Relaxed crystal structures

CaPtO3 (Cmcm), relaxed in r2SCAN+rVV10:
{"group": "Cmcm", "cell": {"a": 3.133, "b": 9.838, "c": 7.33}, "sites": [["Ca", "4c", 0, 0.249, 0.25], ["Pt", "4a", 0, 0, 0], ["O", "4c", 0, 0.9167, 0.25], ["O", "8f", 0, 0.3713, 0.5474]]}

CaHfO3 (Cmcm), relaxed in r2SCAN+rVV10:
{"group": "Cmcm", "cell": {"a": 3.14, "b": 10.318, "c": 7.601}, "sites": [["Ca", "4c", 0, 0.2595, 0.25], ["Hf", "4a", 0, 0, 0], ["O", "4c", 0, 0.9214, 0.25], ["O", "8f", 0, 0.3716, 0.5601]]}

CaHfO3 (Pnma), relaxed in r2SCAN+rVV10:
{"group": "Pnma", "cell": {"a": 5.84, "b": 3.23, "c": 12.475}, "sites": [["Ca", "4c", 0.153, 0.25, 0.2038], ["Hf", "4c", 0.7591, 0.25, 0.547], ["O", "4c", 0.0205, 0.25, 0.4097], ["O", "4c", 0.867, 0.25, 0.9523], ["O", "4c", 0.1578, 0.25, 0.798]]}

CaHfO3 (Pnma), relaxed in r2SCAN+rVV10:
{"group": "Pnma", "cell": {"a": 8.364, "b": 3.254, "c": 8.434}, "sites": [["Ca", "4c", 0.1915, 0.75, 0.4931], ["Hf", "4c", 0.9927, 0.25, 0.1889], ["O", "4c", 0.0968, 0.75, 0.0576], ["O", "4c", 0.2395, 0.25, 0.2928], ["O", "4c", 0.9633, 0.75, 0.3492]]}
